Relaxed structures from a DFT study of one V atom on free-standing pristine monolayer InSe

They can include metastable forms and reference structures, such as a clean host or a free molecule. Learned potentials proposed many of the starting structures, and made any amorphous part.

A slab (In32Se32V, net moment 5 μB), relaxed in r2SCAN+rVV10:
65
Lattice="16.0297 0 0 -8.0149 13.8821 0 0 0 19" pbc="T T F"
Se 13.99 1.123 6.187
Se 2.066 1.194 6.245
Se 0.013 4.678 6.205
Se -3.958 11.556 6.205
Se 7.965 11.555 6.185
Se 9.991 1.157 6.321
Se 8.016 4.63 6.309
Se 12.018 4.625 6.294
Se -2.001 8.1 6.273
Se 2.005 8.086 6.28
Se 5.997 8.076 6.321
Se 10.013 8.098 6.294
Se 3.971 11.549 6.3
Se -0.011 11.577 6.28
Se 5.93 1.212 6.486
Se 4.013 4.532 6.486
In -0.019 2.331 7.406
In -6.008 12.7 7.405
In 12.045 2.292 7.522
In -1.982 5.783 7.538
In -3.998 9.276 7.538
In 8.007 9.287 7.522
In 5.999 12.719 7.509
In 8.017 2.341 7.629
In 1.981 5.789 7.589
In 6.035 5.774 7.629
In 10.019 5.785 7.579
In 3.986 9.237 7.583
In 0.003 9.257 7.55
In -2.013 12.705 7.589
In 1.976 12.717 7.583
In 3.894 2.249 7.869
In 0.166 2.113 10.171
In -6.106 12.971 10.17
In 12.048 2.333 10.319
In -1.937 5.748 10.321
In -4.006 9.332 10.321
In 0 9.256 10.341
In 8.044 9.271 10.319
In 5.907 12.666 10.303
In 8.062 2.352 10.405
In 1.998 5.761 10.37
In 6.067 5.809 10.405
In 10.044 5.8 10.368
In 3.975 9.214 10.369
In -2.03 12.735 10.37
In 1.95 12.72 10.369
In 3.878 2.241 10.753
Se 0.024 4.452 11.526
Se -4.15 11.68 11.525
Se 10.088 1.16 11.636
Se 12.069 4.624 11.612
Se -2.018 8.091 11.577
Se 1.968 8.074 11.65
Se 10.038 8.143 11.612
Se 6.048 8.16 11.636
Se 3.942 11.533 11.631
Se -0.041 11.551 11.649
Se 6.117 1.141 11.681
Se 14.046 1.063 11.654
Se 4.045 4.729 11.68
Se 8.068 4.66 11.695
Se 7.941 11.634 11.657
V 0.511 0.297 12.184
Se 2.468 1.424 12.815

A slab (In32Se32V, net moment 3 μB), relaxed in r2SCAN+rVV10:
65
Lattice="16.0297 0 0 -8.0149 13.8821 0 0 0 19" pbc="T T F"
Se 9.99 1.146 6.145
Se 1.996 1.157 6.125
Se 13.977 1.166 6.114
Se 12.018 4.65 6.141
Se -0.01 4.652 6.129
Se 5.989 8.082 6.149
Se 10.03 8.089 6.146
Se 7.994 11.533 6.114
Se -3.992 11.55 6.127
Se 3.973 11.55 6.138
Se 6.012 1.153 6.165
Se 4.005 4.634 6.166
Se 8.011 4.626 6.17
Se -2.004 8.099 6.157
Se 1.996 8.094 6.157
Se -0.008 11.566 6.156
In -0.036 2.318 7.338
In -6.025 12.699 7.336
In 3.995 2.309 7.408
In 8.015 2.313 7.443
In 11.984 2.334 7.429
In -2.015 5.789 7.427
In 1.994 5.785 7.426
In 6.013 5.786 7.444
In 10.019 5.787 7.437
In -4.01 9.247 7.426
In 4 9.246 7.428
In 8.01 9.226 7.428
In -0.004 9.255 7.432
In -2.009 12.718 7.426
In 1.99 12.727 7.428
In 5.995 12.723 7.354
In -0.028 2.362 10.126
In -5.98 12.682 10.123
In 8.03 2.314 10.233
In 4.1 2.364 10.21
In -2.018 5.792 10.219
In 1.999 5.786 10.216
In 6.018 5.795 10.234
In 10.022 5.784 10.229
In -4.008 9.241 10.218
In 4.006 9.238 10.217
In 8.031 9.237 10.248
In 0.004 9.257 10.22
In -2.003 12.72 10.216
In 1.99 12.734 10.217
In 5.97 12.706 10.151
In 12.021 2.335 10.25
Se 1.973 1.142 11.417
Se 6.02 1.145 11.515
Se 14.131 1.094 11.547
Se 10.019 1.153 11.516
Se -0.006 4.613 11.487
Se 4.002 4.638 11.515
Se 8.016 4.628 11.507
Se 12.025 4.649 11.527
Se -2 8.102 11.499
Se 2.003 8.092 11.501
Se 6.007 8.1 11.516
Se 10.038 8.09 11.525
Se -4.023 11.572 11.487
Se -0.005 11.571 11.501
Se 4.001 11.565 11.482
Se 8.013 11.685 11.534
V 0.116 0.056 12.886

A slab (In32Se32V, net moment 3 μB), relaxed in r2SCAN+rVV10:
65
Lattice="16.0297 0 0 -8.0149 13.8821 0 0 0 19" pbc="T T F"
Se 2.057 1.126 6.166
Se 10 1.148 6.242
Se 13.97 1.116 6.158
Se 6.02 1.157 6.247
Se 4.022 4.636 6.215
Se 8.018 4.626 6.248
Se 12.015 4.631 6.223
Se 0.006 4.696 6.158
Se -2.006 8.117 6.242
Se 2.002 8.119 6.237
Se 6.008 8.099 6.248
Se 10.021 8.095 6.248
Se -4.003 11.56 6.248
Se -0.008 11.572 6.239
Se 3.987 11.558 6.237
Se 8.014 11.551 6.215
In -0.006 2.317 7.228
In 4.013 2.329 7.489
In 8.016 2.317 7.529
In 12.013 2.314 7.486
In -2.009 5.792 7.486
In 2.022 5.798 7.487
In 6.015 5.785 7.517
In 10.021 5.782 7.52
In -4.01 9.252 7.529
In -0.001 9.266 7.518
In 4.006 9.255 7.525
In 8.016 9.25 7.517
In -6.022 12.713 7.489
In -2.004 12.725 7.518
In 1.993 12.72 7.518
In 6.008 12.702 7.487
In -0.02 2.325 9.992
In 8.017 2.316 10.319
In 12.013 2.331 10.288
In 4.032 2.379 10.29
In -2.024 5.783 10.288
In 2.038 5.822 10.29
In 6.027 5.795 10.31
In 10.011 5.788 10.313
In 8.013 9.235 10.31
In -4.009 9.251 10.319
In -0.003 9.263 10.307
In 4.003 9.257 10.315
In -6.056 12.671 10.29
In -2.019 12.733 10.304
In 1.995 12.723 10.307
In 5.995 12.676 10.289
Se 1.961 1.181 11.533
Se 14.101 1.168 11.541
Se 0.027 4.556 11.541
Se 5.99 1.17 11.58
Se 10.033 1.159 11.583
Se 8.017 4.626 11.596
Se 12.024 4.626 11.588
Se 4.012 4.656 11.599
Se -1.998 8.084 11.583
Se 1.997 8.11 11.597
Se 6.007 8.1 11.592
Se 10.02 8.096 11.596
Se 7.991 11.549 11.599
Se -4.03 11.58 11.58
Se -0.017 11.578 11.586
Se 3.993 11.567 11.597
V 0.041 2.289 12.842

A slab (In32Se32V, net moment 3 μB), relaxed in r2SCAN+rVV10:
65
Lattice="16.0297 0 0 -8.0149 13.8821 0 0 0 19" pbc="T T F"
Se 1.981 1.169 6.114
Se 6.023 1.177 6.109
Se 10.014 1.162 6.124
Se 13.994 1.171 6.148
Se -0.027 4.647 6.147
Se 3.984 4.665 6.112
Se 7.983 4.662 6.119
Se -2.007 8.096 6.12
Se 1.98 8.11 6.14
Se 5.98 8.114 6.14
Se 9.969 8.104 6.115
Se -4.021 11.543 6.107
Se -0.001 11.569 6.124
Se 3.983 11.583 6.141
Se 7.969 11.569 6.113
Se 11.993 4.643 6.153
In 4.009 2.334 7.33
In -6.027 12.711 7.329
In -2.023 12.733 7.348
In -0.018 2.323 7.39
In 8.022 2.349 7.415
In 11.988 2.33 7.423
In -2.034 5.805 7.421
In 1.982 5.8 7.41
In 5.99 5.802 7.409
In 9.98 5.805 7.413
In -4.035 9.223 7.413
In -0.027 9.261 7.409
In 3.98 9.27 7.414
In 7.988 9.262 7.406
In 1.983 12.745 7.411
In 5.985 12.736 7.41
In 3.995 2.383 10.118
In -6.075 12.699 10.118
In -2.006 12.725 10.146
In 7.979 2.345 10.238
In 11.973 2.332 10.213
In -0.133 2.393 10.19
In -2.045 5.82 10.21
In 1.973 5.807 10.2
In 5.993 5.807 10.201
In 9.981 5.806 10.204
In -4.052 9.275 10.237
In -0.035 9.259 10.199
In 3.974 9.274 10.202
In 7.987 9.257 10.199
In 5.976 12.74 10.199
In 1.982 12.751 10.2
Se 1.987 1.165 11.404
Se 5.864 1.115 11.542
Se 9.989 1.17 11.501
Se 13.984 1.165 11.498
Se 3.98 4.638 11.475
Se 11.987 4.649 11.48
Se -0.03 4.662 11.498
Se 7.981 4.666 11.506
Se -2.03 8.117 11.5
Se 1.971 8.113 11.482
Se 5.978 8.118 11.478
Se 9.969 8.108 11.504
Se -0.029 11.584 11.469
Se 3.979 11.589 11.482
Se 7.993 11.586 11.472
Se -4.045 11.724 11.548
V 3.841 0.098 12.893

A slab (In32Se32V, net moment 1 μB), relaxed in r2SCAN+rVV10:
65
Lattice="16.0297 0 0 -8.0149 13.8821 0 0 0 19" pbc="T T F"
Se 7.862 11.447 6.446
Se 2.037 1.242 6.634
Se 3.778 11.478 6.623
Se 9.959 1.14 6.819
Se 14.007 1.144 6.768
Se 7.981 4.598 6.849
Se 11.986 4.627 6.813
Se 5.939 8.042 6.793
Se 1.895 8.054 6.84
Se 10.032 8.069 6.848
Se 3.972 4.606 6.889
Se -2.087 8.131 6.904
Se -0.173 11.557 6.917
Se 5.965 1.112 6.956
Se -0.057 4.558 6.957
Se -4.278 11.661 7.123
In 5.894 12.576 7.754
In 7.962 9.292 7.946
In 11.997 2.29 8.039
In 3.933 9.239 8.028
In 0.054 2.126 8.098
In 3.913 2.271 8.147
In -2.069 5.786 8.118
In 1.964 5.761 8.138
In 5.984 5.767 8.126
In 9.983 5.759 8.119
In 1.922 12.69 8.061
In -6.55 12.89 8.102
In 7.988 2.299 8.153
In -0.061 9.239 8.166
In -4.091 9.288 8.21
In -2.154 12.706 8.264
V 0.485 0.023 10.532
In 5.946 12.55 10.536
In 8.071 9.343 10.738
In 12.07 2.287 10.814
In 4.03 9.283 10.823
In 2.07 12.715 10.849
In 8.028 2.311 10.938
In 0.085 2.706 10.935
In -2.062 5.843 10.895
In 6.047 5.808 10.905
In 10.017 5.762 10.909
In 2.073 5.873 10.918
In 3.956 2.323 10.955
In -3.957 9.214 11.001
In 0.025 9.246 10.956
In -1.871 12.678 11.045
In -5.268 12.676 11.055
Se 14.19 1.044 11.882
Se 8.098 11.704 11.94
Se 10.085 1.141 12.139
Se 9.967 8.108 12.143
Se 6.078 8.181 12.068
Se 4.092 11.589 12.114
Se 6.002 1.166 12.217
Se 8.022 4.627 12.21
Se 12.035 4.571 12.165
Se 4.038 4.671 12.199
Se 2.079 8.156 12.207
Se 0.16 11.553 12.249
Se 1.921 1.329 12.347
Se -0.011 4.858 12.26
Se -1.963 8.071 12.268
Se -3.654 11.353 12.554

A slab (In32Se32V, net moment 3 μB), relaxed in r2SCAN+rVV10:
65
Lattice="16.0297 0 0 -8.0149 13.8821 0 0 0 19" pbc="T T F"
Se 6.045 1.143 6.779
Se 13.988 1.144 6.78
Se 10.017 1.157 6.822
Se 8.01 4.625 6.841
Se 12.023 4.626 6.842
Se -0.007 4.665 6.78
Se 4.011 4.666 6.779
Se -2.005 8.099 6.822
Se 2.002 8.092 6.847
Se 6.01 8.1 6.821
Se 10.017 8.103 6.842
Se -3.977 11.545 6.779
Se 7.984 11.546 6.779
Se -0.006 11.572 6.847
Se 4.012 11.573 6.847
Se 2.002 1.158 6.882
In 8.016 2.304 8.105
In 12.016 2.305 8.106
In -0.134 2.39 8.073
In 4.14 2.392 8.075
In -2 5.792 8.105
In 2.002 5.761 8.105
In 6.004 5.793 8.104
In 10.016 5.785 8.108
In -4 9.257 8.105
In -0.006 9.253 8.109
In 4.01 9.253 8.107
In 8.003 9.259 8.106
In -6.01 12.572 8.074
In -2.025 12.738 8.106
In 2.003 12.731 8.11
In 6.031 12.738 8.105
V 2.005 1.156 9.5
In 8.017 2.305 10.893
In 12.016 2.305 10.895
In -0.136 2.39 10.924
In 4.14 2.389 10.927
In -2 5.793 10.893
In 2.002 5.759 10.894
In 6.003 5.792 10.892
In 10.017 5.784 10.89
In -3.998 9.257 10.894
In -0.004 9.252 10.892
In 4.011 9.252 10.891
In 8.005 9.256 10.894
In -6.015 12.571 10.926
In -2.027 12.737 10.896
In 2.002 12.731 10.893
In 6.03 12.737 10.895
Se 2.001 1.158 12.117
Se 6.046 1.142 12.22
Se 13.989 1.142 12.219
Se 10.016 1.157 12.179
Se 8.01 4.626 12.157
Se 12.023 4.626 12.158
Se -0.008 4.665 12.219
Se 4.012 4.665 12.219
Se -2.004 8.099 12.178
Se 2.004 8.09 12.152
Se 6.01 8.098 12.178
Se 10.018 8.102 12.157
Se -3.98 11.545 12.221
Se 7.982 11.544 12.221
Se -0.007 11.571 12.153
Se 4.011 11.571 12.153

A slab (In32Se32V, net moment 1 μB), relaxed in r2SCAN+rVV10:
65
Lattice="16.0297 0 0 -8.0149 13.8821 0 0 0 19" pbc="T T F"
Se -3.385 11.208 6.469
Se -1.871 7.949 6.912
Se 10.016 8.066 6.95
Se 0.196 11.527 6.912
Se 6.037 1.174 6.95
Se 1.968 1.436 6.971
Se 0.017 4.646 7.034
Se 4.04 4.626 7.05
Se 8.036 4.614 6.988
Se 2.073 8.057 7.019
Se 4 11.544 7.034
Se 7.757 11.46 6.971
Se 10.117 1.132 7.06
Se 12.093 4.554 7.06
Se 6.028 8.07 7.051
Se 14.228 1.04 7.287
In -5.333 12.335 7.642
In -3.877 9.123 8.097
In -1.825 12.677 8.097
V -7.531 13.603 8.076
In 0.047 9.227 8.225
In 4.046 2.304 8.317
In 8.057 2.302 8.257
In -1.96 5.755 8.349
In 2.034 5.771 8.328
In 6.045 5.764 8.308
In 10.049 5.753 8.257
In 4.034 9.235 8.328
In 8.044 9.226 8.318
In 2.051 12.701 8.349
In 12.088 2.275 8.4
In 0.075 2.548 8.566
In 5.847 12.543 8.566
In -6.571 13.048 10.667
In -4.082 9.337 10.871
In -2.113 12.748 10.871
In 7.996 2.322 11.045
In 10 5.796 11.045
In -0.046 9.281 11.012
In 3.935 2.311 11.105
In -2.033 5.847 11.134
In 1.965 5.802 11.124
In 5.998 5.791 11.086
In 3.972 9.278 11.124
In 7.981 9.318 11.105
In 1.934 12.719 11.133
In 12.014 2.318 11.177
In -0.006 2.454 11.341
In 5.886 12.659 11.342
Se -4.345 11.762 11.802
Se 5.988 1.114 12.255
Se 8.012 4.628 12.339
Se 1.935 8.137 12.347
Se 10.044 8.138 12.256
Se -2.111 8.232 12.266
Se -0.17 11.594 12.265
Se 1.986 1.188 12.446
Se 9.968 1.166 12.379
Se 3.992 4.641 12.362
Se 11.989 4.666 12.378
Se 5.992 8.104 12.361
Se 7.978 11.568 12.447
Se 13.998 1.173 12.472
Se -0.047 4.803 12.532
Se 3.831 11.52 12.532

A slab (In32Se32V, net moment 1 μB), relaxed in r2SCAN+rVV10:
65
Lattice="16.0297 0 0 -8.0149 13.8821 0 0 0 19" pbc="T T F"
Se 2.054 1.137 6.781
Se 9.996 1.138 6.779
Se 6.024 1.153 6.822
Se 4.017 4.62 6.843
Se 8.031 4.621 6.843
Se 0.02 4.662 6.781
Se 12.03 4.662 6.778
Se -1.99 8.087 6.847
Se 2.017 8.093 6.823
Se 6.024 8.096 6.841
Se 10.033 8.093 6.821
Se 3.991 11.539 6.778
Se 8.057 11.539 6.778
Se -3.999 11.567 6.847
Se 0.019 11.567 6.847
Se 14.039 1.153 6.883
In 4.024 2.3 8.108
In 8.025 2.3 8.106
In 0.147 2.386 8.074
In 11.902 2.387 8.071
In -1.991 5.756 8.106
In 2.012 5.788 8.108
In 6.023 5.779 8.11
In 10.039 5.788 8.106
In -3.998 9.248 8.108
In 0.018 9.247 8.109
In 4.012 9.252 8.106
In 8.038 9.25 8.104
In 6.025 12.567 8.072
In -6.02 12.731 8.104
In -1.99 12.726 8.107
In 2.039 12.732 8.104
V 14.038 1.153 9.499
In 4.025 2.3 10.896
In 8.024 2.3 10.895
In 0.147 2.386 10.926
In 11.902 2.386 10.924
In -1.989 5.755 10.895
In 2.011 5.787 10.896
In 6.026 5.781 10.892
In 10.037 5.788 10.894
In -3.999 9.248 10.891
In 0.018 9.248 10.892
In 4.01 9.252 10.894
In 8.038 9.253 10.893
In 6.024 12.567 10.924
In -6.016 12.735 10.893
In -1.99 12.726 10.89
In 2.038 12.734 10.893
Se 14.039 1.152 12.116
Se 2.052 1.14 12.221
Se 9.996 1.138 12.22
Se 6.025 1.151 12.179
Se 4.019 4.622 12.159
Se 8.032 4.621 12.159
Se 0.018 4.66 12.222
Se 12.03 4.66 12.219
Se -1.99 8.087 12.153
Se 2.017 8.094 12.18
Se 6.025 8.098 12.157
Se 10.032 8.094 12.178
Se 3.991 11.541 12.219
Se 8.06 11.542 12.218
Se -4 11.567 12.152
Se 0.019 11.568 12.152

A slab (In32Se32V, net moment 1 μB), relaxed in r2SCAN+rVV10:
65
Lattice="16.0297 0 0 -8.0149 13.8821 0 0 0 19" pbc="T T F"
Se 0.001 5.335 6.466
Se 4.039 4.638 6.95
Se 11.995 4.639 6.949
Se -2.064 8.283 6.914
Se 2.066 8.284 6.914
Se 2.223 0.991 6.969
Se 13.804 0.985 6.977
Se 8.016 4.649 6.989
Se -3.983 11.573 7.034
Se 0.002 11.646 7.021
Se 3.984 11.571 7.036
Se 6.025 1.181 7.05
Se 10.002 1.182 7.051
Se 6.039 8.193 7.06
Se 9.99 8.192 7.06
Se 8.016 11.798 7.29
In 0 3.096 7.659
V 0 0.553 8.08
In -2.048 5.957 8.097
In 2.051 5.958 8.095
In 0.001 9.307 8.228
In 4.018 2.351 8.318
In 8.013 2.35 8.308
In 12.009 2.353 8.318
In 6.024 5.825 8.257
In 10.009 5.824 8.257
In -4.011 9.305 8.348
In -2 12.754 8.329
In 2.001 12.756 8.331
In 4.01 9.304 8.351
In 8.015 9.327 8.401
In -5.77 12.674 8.568
In 5.773 12.667 8.57
In 0.001 1.654 10.673
In -1.966 5.673 10.871
In 1.968 5.672 10.87
In 6.011 5.76 11.045
In 10.022 5.758 11.045
In 0.001 9.199 11.015
In 3.968 2.248 11.106
In 12.061 2.249 11.106
In 8.014 2.294 11.086
In -3.967 9.193 11.133
In 3.966 9.192 11.135
In -2.007 12.678 11.125
In 2.009 12.679 11.126
In 8.016 9.242 11.178
In -5.889 12.647 11.344
In 5.891 12.644 11.344
Se 0.001 4.229 11.803
Se 3.961 4.626 12.254
Se 8.016 4.62 12.339
Se 12.072 4.625 12.256
Se -1.94 7.934 12.265
Se 1.941 7.931 12.266
Se 0.001 11.487 12.348
Se 6.014 1.133 12.361
Se 10.015 1.134 12.361
Se 14.004 1.119 12.45
Se 5.995 8.046 12.379
Se 10.037 8.045 12.378
Se 2.026 1.121 12.453
Se -3.876 11.434 12.533
Se 3.878 11.434 12.534
Se 8.017 11.533 12.473

A slab (In32Se32V, net moment 1 μB), relaxed in r2SCAN+rVV10:
65
Lattice="16.0297 0 0 -8.0149 13.8821 0 0 0 19" pbc="T T F"
Se 2.003 1.125 6.547
Se -3.899 11.439 6.467
Se 3.856 11.439 6.467
Se 7.994 11.536 6.526
Se 5.994 1.136 6.637
Se 9.993 1.137 6.638
Se 13.983 1.124 6.552
Se 5.973 8.05 6.62
Se 10.014 8.049 6.621
Se 3.939 4.63 6.744
Se 7.994 4.624 6.661
Se 12.049 4.63 6.743
Se -1.962 7.938 6.734
Se 1.919 7.937 6.734
Se -0.021 11.491 6.652
Se -0.021 4.236 7.194
In 5.87 12.648 7.657
In -5.912 12.651 7.657
In 7.994 9.246 7.821
In 3.948 2.253 7.892
In 7.993 2.297 7.913
In 12.038 2.254 7.893
In -3.989 9.198 7.866
In 3.946 9.197 7.866
In -2.029 12.682 7.874
In 1.987 12.683 7.875
In 5.989 5.763 7.954
In 9.999 5.762 7.954
In -0.021 9.203 7.986
In -1.989 5.677 8.128
In 1.947 5.677 8.128
In -0.02 1.664 8.327
In -5.791 12.677 10.432
In 5.751 12.67 10.432
In 7.995 9.331 10.599
In 3.996 2.353 10.68
In 7.993 2.352 10.692
In 11.991 2.354 10.681
In 6.003 5.827 10.743
In 9.988 5.826 10.743
In -4.032 9.308 10.65
In 3.99 9.307 10.65
In -2.021 12.757 10.67
In 1.981 12.759 10.671
In -0.02 9.311 10.773
V -0.022 0.56 10.92
In -2.07 5.962 10.902
In 2.031 5.961 10.903
In -0.023 3.102 11.344
Se 7.996 11.802 11.711
Se 6.004 1.185 11.949
Se 9.983 1.186 11.95
Se 6.019 8.196 11.939
Se 9.969 8.195 11.939
Se 2.202 0.99 12.027
Se 13.782 0.985 12.026
Se 4.017 4.64 12.049
Se 7.995 4.651 12.011
Se -4.004 11.574 11.965
Se -0.02 11.649 11.98
Se 3.963 11.572 11.966
Se 11.975 4.641 12.05
Se -2.086 8.288 12.085
Se 2.045 8.287 12.086
Se -0.019 5.343 12.533
